Relaxed surfaces of ZrPt2Cu (Pmmn)

Miller indices refer to the conventional cell with roughly a = 4.6 Å, b = 5.6 Å, c = 5.0 Å. A slab's termination, or an adsorbate's site, needn't be the most stable one. Unless it was free, the lattice is the bulk crystal's, which may come from another functional.

A (001) slab (4 Cu, 8 Pt and 4 Zr atoms), relaxed in r2SCAN:
16
Lattice="4.5904 0 0 0 5.5872 0 0 0 23.0685" pbc="T T F"
Pt 1.148 2.825 7.563
Pt 1.148 5.556 7.563
Cu 3.443 4.19 8.025
Zr 3.443 1.397 8.325
Zr 1.148 4.19 9.846
Cu 1.148 1.397 10.062
Pt 3.443 0.013 10.656
Pt 3.443 2.78 10.656
Pt 1.148 2.807 12.412
Pt 1.148 5.574 12.412
Cu 3.443 4.19 13.007
Zr 3.443 1.397 13.223
Zr 1.148 4.19 14.744
Cu 1.148 1.397 15.044
Pt 3.443 0.031 15.506
Pt 3.443 2.762 15.506

A (001) slab with H2O added as an adsorbate (8 Cu, 2 H, 1 O, 16 Pt and 8 Zr atoms), relaxed in r2SCAN with the first 16 atoms held:
35
Lattice="4.5904 5.5872 0 -4.5904 5.5872 0 0 0 23.0685" pbc="T T F"
Pt 1.148 2.825 6.313
Pt -3.443 5.556 6.313
Pt 1.148 5.556 6.313
Pt 1.148 8.412 6.313
Cu -1.148 4.19 6.775
Cu 3.443 4.19 6.775
Zr -1.148 1.397 7.075
Zr -1.148 6.984 7.075
Zr -3.443 4.19 8.596
Zr 1.148 4.19 8.596
Cu 1.148 1.397 8.812
Cu 1.148 6.984 8.812
Pt -1.148 2.78 9.406
Pt -1.148 5.6 9.406
Pt 3.443 5.6 9.406
Pt -1.148 8.368 9.406
Pt 1.148 2.807 11.159
Pt -3.444 5.559 11.195
Pt 1.148 5.569 11.159
Pt 1.147 8.406 11.19
Cu -1.169 4.191 11.781
Cu -1.127 9.778 11.78
Zr -1.149 1.401 11.928
Zr -1.147 6.985 11.928
Zr 1.149 4.181 13.492
Zr 1.147 9.772 13.644
Cu -3.444 6.968 13.703
Cu 1.146 6.992 13.716
Pt -1.121 2.744 14.223
Pt -1.111 5.632 14.217
Pt 3.4 5.627 14.224
Pt -1.18 8.331 14.229
O -3.43 4.311 16.075
H -2.942 5.125 16.269
H 0.241 10.08 16.323

A (001) slab with NH3 added as an adsorbate (8 Cu, 3 H, 1 N, 16 Pt and 8 Zr atoms), relaxed in r2SCAN with the first 16 atoms held:
36
Lattice="4.5904 5.5872 0 -4.5904 5.5872 0 0 0 23.0685" pbc="T T F"
Pt 1.148 2.825 6.313
Pt -3.443 5.556 6.313
Pt 1.148 5.556 6.313
Pt 1.148 8.412 6.313
Cu -1.148 4.19 6.775
Cu 3.443 4.19 6.775
Zr -1.148 1.397 7.075
Zr -1.148 6.984 7.075
Zr -3.443 4.19 8.596
Zr 1.148 4.19 8.596
Cu 1.148 1.397 8.812
Cu 1.148 6.984 8.812
Pt -1.148 2.78 9.406
Pt -1.148 5.6 9.406
Pt 3.443 5.6 9.406
Pt -1.148 8.368 9.406
Pt 1.148 2.809 11.158
Pt -3.443 5.559 11.193
Pt 1.148 5.571 11.158
Pt 1.148 8.409 11.193
Cu -1.172 4.19 11.785
Cu -1.122 9.778 11.785
Zr -1.148 1.397 11.924
Zr -1.148 6.984 11.924
Zr 1.151 4.19 13.49
Cu -3.442 6.97 13.708
Cu 1.148 6.998 13.708
Zr 1.146 9.778 13.675
Pt -1.108 2.747 14.217
Pt -1.108 5.634 14.217
Pt 3.408 5.637 14.219
Pt -1.183 8.33 14.219
N -3.438 4.19 16.13
H -2.958 5.014 16.478
H 1.633 8.954 16.478
H 0.21 9.778 16.507

A (001) slab with NH3 added as an adsorbate (8 Cu, 3 H, 1 N, 16 Pt and 8 Zr atoms), relaxed in r2SCAN with the first 16 atoms held:
36
Lattice="4.5904 5.5872 0 -4.5904 5.5872 0 0 0 23.0685" pbc="T T F"
Pt 1.148 2.825 6.313
Pt -3.443 5.556 6.313
Pt 1.148 5.556 6.313
Pt 1.148 8.412 6.313
Cu -1.148 4.19 6.775
Cu 3.443 4.19 6.775
Zr -1.148 1.397 7.075
Zr -1.148 6.984 7.075
Zr -3.443 4.19 8.596
Zr 1.148 4.19 8.596
Cu 1.148 1.397 8.812
Cu 1.148 6.984 8.812
Pt -1.148 2.78 9.406
Pt -1.148 5.6 9.406
Pt 3.443 5.6 9.406
Pt -1.148 8.368 9.406
Pt 1.148 2.811 11.13
Pt -3.443 5.569 11.13
Pt 1.148 5.585 11.2
Pt 1.148 8.383 11.2
Cu -1.148 4.19 11.753
Cu 3.442 4.19 11.753
Zr -1.093 1.396 12
Zr -1.2 6.983 11.999
Zr 1.146 4.068 13.486
Zr -3.444 4.313 13.485
Cu 1.147 6.984 13.711
Pt -1.17 2.764 14.277
Pt -1.124 5.616 14.28
Pt 3.419 5.615 14.28
Pt -1.126 8.352 14.277
Cu 1.143 1.404 14.751
N -3.417 6.953 16.897
H -4.01 6.207 17.243
H -2.472 6.8 17.231
H 0.832 2.239 17.281

A (001) slab (6 Cu, 12 Pt and 6 Zr atoms), relaxed in r2SCAN:
24
Lattice="4.5904 0 0 0 5.5872 0 0 0 27.9706" pbc="T T F"
Pt 1.148 2.821 7.56
Pt 1.148 5.559 7.56
Cu 3.443 4.19 8.036
Zr 3.443 1.397 8.339
Zr 1.148 4.19 9.837
Cu 1.148 1.397 10.069
Pt 3.443 0.006 10.668
Pt 3.443 2.788 10.668
Pt 1.148 2.805 12.413
Pt 1.148 5.576 12.413
Cu 3.443 4.19 13.05
Zr 3.443 1.397 13.201
Zr 1.148 4.19 14.77
Cu 1.148 1.397 14.921
Pt 3.443 0.011 15.557
Pt 3.443 2.782 15.557
Pt 1.148 2.799 17.303
Pt 1.148 5.582 17.303
Cu 3.443 4.19 17.901
Zr 3.443 1.397 18.134
Zr 1.148 4.19 19.631
Cu 1.148 1.397 19.935
Pt 3.443 0.028 20.411
Pt 3.443 2.766 20.411

A (100) slab (6 Cu, 12 Pt and 6 Zr atoms), relaxed in r2SCAN:
24
Lattice="4.902 0 0 0 5.5872 0 0 0 26.4761" pbc="T T F"
Pt 1.389 0.054 7.527
Cu 3.874 1.397 7.546
Pt 1.389 2.74 7.527
Zr 3.915 4.19 7.581
Cu 0.916 4.19 9.746
Pt 3.305 0.002 9.81
Zr 0.752 1.397 9.802
Pt 3.305 2.792 9.81
Cu 3.959 1.397 12.112
Pt 1.583 2.8 12.078
Zr 4.123 4.19 12.085
Pt 1.583 5.581 12.078
Pt 3.319 0.006 14.398
Zr 0.779 1.397 14.391
Pt 3.319 2.787 14.398
Cu 0.943 4.19 14.364
Cu 3.986 1.397 16.73
Pt 1.597 2.795 16.666
Zr 4.15 4.19 16.675
Pt 1.597 5.586 16.666
Zr 0.987 1.397 18.895
Pt 3.513 2.847 18.949
Cu 1.028 4.19 18.93
Pt 3.513 5.534 18.949
